Relaxed surfaces of BaZr4Tc24Ti22 (P4/mmm)

Miller indices refer to the conventional cell with roughly a = 4.4 Å, c = 43.7 Å. A slab's termination, or an adsorbate's site, needn't be the most stable one. Unless it was free, the lattice is the bulk crystal's, which may come from another functional.

A (001) slab with Ba beyond the crystal's formula (2 Ba, 24 Tc, 22 Ti and 4 Zr atoms), relaxed in r2SCAN:
52
Lattice="4.3947 0 0 0 4.3947 0 0 0 60.0017" pbc="T T F"
Ba 0 0 8.161
Zr 2.197 0 11.453
Zr 0 2.197 11.453
Tc 0 0 13.032
Tc 2.197 2.197 13.054
Ti 2.197 0 14.617
Ti 0 2.197 14.617
Tc 0 0 16.157
Tc 2.197 2.197 16.16
Ti 2.197 0 17.691
Ti 0 2.197 17.691
Tc 0 0 19.235
Tc 2.197 2.197 19.234
Ti 2.197 0 20.77
Ti 0 2.197 20.77
Tc 0 0 22.309
Tc 2.197 2.197 22.308
Ti 2.197 0 23.848
Ti 0 2.197 23.848
Tc 0 0 25.385
Tc 2.197 2.197 25.385
Ti 2.197 0 26.924
Ti 0 2.197 26.924
Tc 0 0 28.462
Tc 2.197 2.197 28.462
Ti 2.197 0 30.001
Ti 0 2.197 30.001
Tc 0 0 31.539
Tc 2.197 2.197 31.539
Ti 2.197 0 33.077
Ti 0 2.197 33.077
Tc 0 0 34.617
Tc 2.197 2.197 34.617
Ti 2.197 0 36.154
Ti 0 2.197 36.154
Tc 0 0 37.693
Tc 2.197 2.197 37.693
Ti 2.197 0 39.232
Ti 0 2.197 39.232
Tc 0 0 40.767
Tc 2.197 2.197 40.768
Ti 2.197 0 42.311
Ti 0 2.197 42.311
Tc 0 0 43.845
Tc 2.197 2.197 43.841
Ti 2.197 0 45.385
Ti 0 2.197 45.385
Tc 2.197 2.197 46.948
Tc 0 0 46.969
Zr 2.197 0 48.548
Zr 0 2.197 48.548
Ba 0 0 51.84

A (001) slab (2 Ba, 48 Tc, 44 Ti and 8 Zr atoms), relaxed in r2SCAN:
102
Lattice="4.3947 0 0 0 8.7894 0 0 0 60.0017" pbc="T T F"
Ba 0 0 8.253
Zr 2.197 0 11.435
Zr 0 2.181 11.464
Zr 2.197 4.395 11.456
Zr 0 6.609 11.464
Tc 0 0 13.041
Tc 2.197 2.204 13.043
Tc 0 4.395 13.019
Tc 2.197 6.585 13.043
Ti 2.197 0 14.615
Ti 0 2.199 14.614
Ti 2.197 4.395 14.61
Ti 0 6.59 14.614
Tc 0 0 16.154
Tc 2.197 2.196 16.156
Tc 0 4.395 16.153
Tc 2.197 6.594 16.156
Ti 2.197 0 17.688
Ti 0 2.198 17.689
Ti 2.197 4.395 17.69
Ti 0 6.592 17.689
Tc 0 0 19.232
Tc 2.197 2.197 19.231
Tc 0 4.395 19.231
Tc 2.197 6.592 19.231
Ti 2.197 0 20.768
Ti 0 2.197 20.768
Ti 2.197 4.395 20.767
Ti 0 6.592 20.768
Tc 0 0 22.307
Tc 2.197 2.198 22.307
Tc 0 4.395 22.307
Tc 2.197 6.592 22.307
Ti 2.197 0 23.847
Ti 0 2.198 23.846
Ti 2.197 4.395 23.845
Ti 0 6.592 23.846
Tc 0 0 25.384
Tc 2.197 2.198 25.383
Tc 0 4.395 25.383
Tc 2.197 6.592 25.383
Ti 2.197 0 26.923
Ti 0 2.198 26.923
Ti 2.197 4.395 26.923
Ti 0 6.592 26.923
Tc 0 0 28.462
Tc 2.197 2.197 28.462
Tc 0 4.395 28.462
Tc 2.197 6.592 28.462
Ti 2.197 0 30.001
Ti 0 2.197 30.001
Ti 2.197 4.395 30.001
Ti 0 6.592 30.001
Tc 0 0 31.54
Tc 2.197 2.197 31.54
Tc 0 4.395 31.54
Tc 2.197 6.592 31.54
Ti 2.197 0 33.078
Ti 0 2.197 33.078
Ti 2.197 4.395 33.078
Ti 0 6.592 33.078
Tc 0 0 34.619
Tc 2.197 2.197 34.619
Tc 0 4.395 34.618
Tc 2.197 6.592 34.619
Ti 2.197 0 36.157
Ti 0 2.197 36.156
Ti 2.197 4.395 36.155
Ti 0 6.592 36.156
Tc 0 0 37.695
Tc 2.197 2.197 37.695
Tc 0 4.395 37.694
Tc 2.197 6.592 37.695
Ti 2.197 0 39.235
Ti 0 2.198 39.234
Ti 2.197 4.395 39.234
Ti 0 6.592 39.234
Tc 0 0 40.771
Tc 2.197 2.197 40.771
Tc 0 4.395 40.77
Tc 2.197 6.592 40.771
Ti 2.197 0 42.312
Ti 0 2.197 42.313
Ti 2.197 4.395 42.313
Ti 0 6.592 42.313
Tc 0 0 43.849
Tc 2.197 2.199 43.846
Tc 0 4.395 43.847
Tc 2.197 6.59 43.846
Ti 2.197 0 45.392
Ti 0 2.195 45.387
Ti 2.197 4.395 45.386
Ti 0 6.594 45.387
Tc 0 0 46.982
Tc 2.197 2.191 46.958
Tc 0 4.395 46.961
Tc 2.197 6.599 46.958
Zr 2.197 0 48.546
Zr 0 2.214 48.538
Zr 0 6.575 48.538
Zr 2.197 4.395 48.566
Ba 0 4.395 51.748
